Relaxed structures: P-3m1 CaI2(0001) on P21/c Ba2Bi2O5(10-1)

4 cells of CaI2(0001) on 1 of Ba2Bi2O5(10-1), with [1-100] along [010]; the film is strained by −2.6% and −3.6% in the plane and +2.7% along its normal. The learned potential PET-MAD placed the film on the substrate, for up to three pairs of terminations. DFT then relaxed up to 6 Å on each side of the interface, with the rest of the substrate held and the rest of the film rigid, and the same atoms of each slab alone.

The interface (16 Ba, 16 Bi, 12 Ca, 24 I and 40 O atoms), relaxed in r2SCAN+rVV10:
108
Lattice="7.5427 0 0 0 8.6203 0 0 0 53.76" pbc="T T F"
Ba 0.66 6.762 6.838
O 1.459 0.677 6.954
Bi 2.479 2.457 7.067
O 2.978 6.426 7.356
O 0.318 3.999 7.457
O 4.264 1.748 7.93
Bi 4.588 5.367 7.991
Ba 6.76 1.452 8.189
O 5.864 7.023 8.172
O 1.994 2.577 9.2
Ba 3.182 8.35 9.153
Bi 0.833 4.322 9.5
O 0.628 8.157 9.661
O 3.927 5.553 9.991
O 6.839 3.179 10.302
Bi 6.623 7.065 10.476
Ba 4.309 2.9 10.73
O 5.502 0.195 10.757
Ba 0.582 1.342 11.836
O 1.77 4.078 11.795
Bi 2.849 5.858 12.068
O 3.107 1.109 12.219
O 0 7.272 12.554
O 4.436 4.816 12.889
Bi 4.694 0.066 13.041
O 5.773 1.847 13.313
Ba 6.961 4.582 13.273
O 2.001 5.739 14.335
Ba 3.19 3.003 14.376
Bi 0.923 7.52 14.607
O 0.665 2.77 14.759
O 3.771 0.313 15.094
O 6.878 6.477 15.429
Bi 6.62 1.727 15.581
Ba 4.353 6.244 15.812
O 5.541 3.508 15.853
Ba 0.582 4.665 16.916
O 1.77 7.401 16.875
Bi 2.849 0.561 17.147
O 3.107 4.432 17.299
O 0 1.975 17.634
O 4.436 8.138 17.969
Bi 4.694 3.389 18.121
O 5.773 5.169 18.393
Ba 6.961 7.905 18.352
O 2.001 0.442 19.415
Ba 3.19 6.326 19.456
Bi 0.923 2.222 19.687
O 0.665 6.093 19.839
O 3.771 3.636 20.174
O 6.878 1.179 20.509
Bi 6.62 5.05 20.661
Ba 4.359 0.917 20.936
O 5.587 6.836 20.882
O 1.742 2.079 21.971
Ba 0.547 8.009 21.997
Bi 2.84 3.842 22.229
O 3.077 7.692 22.413
O 0.104 5.379 22.778
O 4.397 2.777 23.046
Bi 4.631 6.586 23.22
O 5.748 8.355 23.49
Ba 6.947 2.586 23.577
Ba 2.99 0.858 24.521
O 2.082 3.86 24.548
O 0.499 0.535 24.754
Bi 0.838 5.538 24.752
O 4.114 6.922 25.26
O 6.768 4.514 25.436
Bi 6.252 8.462 25.618
O 5.239 1.631 25.724
Ba 4.412 4.194 25.887
I 1.677 0.05 28.886
I 1.667 4.351 28.889
I 5.45 6.484 28.947
I 5.468 2.204 28.982
Ca 2.933 6.516 30.749
Ca 6.728 0.042 30.776
Ca 2.943 2.197 30.765
Ca 6.714 4.35 30.807
I 4.208 0.038 32.596
I 0.453 2.193 32.617
I 4.186 4.366 32.608
I 0.449 6.514 32.61
I 1.707 0.053 36.073
I 5.479 2.209 36.073
I 1.707 4.364 36.073
I 5.479 6.519 36.073
Ca 6.743 0.053 37.916
Ca 2.971 2.208 37.916
Ca 6.743 4.364 37.916
Ca 2.971 6.519 37.916
I 4.235 0.054 39.757
I 0.464 2.209 39.757
I 4.235 4.364 39.757
I 0.464 6.519 39.757
I 1.726 0.051 43.238
I 5.497 2.207 43.238
I 1.726 4.362 43.238
I 5.497 6.517 43.238
Ca 6.763 0.05 45.075
Ca 2.992 2.205 45.075
Ca 6.763 4.36 45.075
Ca 2.992 6.515 45.075
I 4.257 0.051 46.905
I 0.486 2.206 46.905
I 4.257 4.361 46.905
I 0.486 6.516 46.905

The strained slab of P-3m1 CaI2(0001) alone (12 Ca and 24 I atoms), relaxed in r2SCAN+rVV10:
36
Lattice="7.5427 0 0 0 8.6203 0 0 0 32" pbc="T T F"
I 1.665 0.072 7.015
I 5.437 2.227 7.013
I 1.665 4.384 7.013
I 5.437 6.537 7.013
Ca 6.703 0.071 8.846
Ca 2.933 2.227 8.845
Ca 6.704 4.381 8.846
Ca 2.932 6.536 8.847
I 4.197 0.073 10.683
I 0.427 2.226 10.681
I 4.198 4.38 10.686
I 0.426 6.539 10.681
I 1.697 0.072 14.155
I 5.469 2.228 14.155
I 1.697 4.383 14.155
I 5.469 6.538 14.155
Ca 6.733 0.072 15.997
Ca 2.962 2.227 15.997
Ca 6.733 4.382 15.997
Ca 2.962 6.537 15.997
I 4.225 0.073 17.839
I 0.454 2.228 17.839
I 4.225 4.383 17.839
I 0.454 6.538 17.839
I 1.716 0.07 21.32
I 5.487 2.225 21.32
I 1.716 4.38 21.32
I 5.487 6.536 21.32
Ca 6.753 0.068 23.157
Ca 2.982 2.224 23.157
Ca 6.753 4.379 23.157
Ca 2.982 6.534 23.157
I 4.247 0.069 24.987
I 0.476 2.224 24.987
I 4.247 4.38 24.987
I 0.476 6.535 24.987
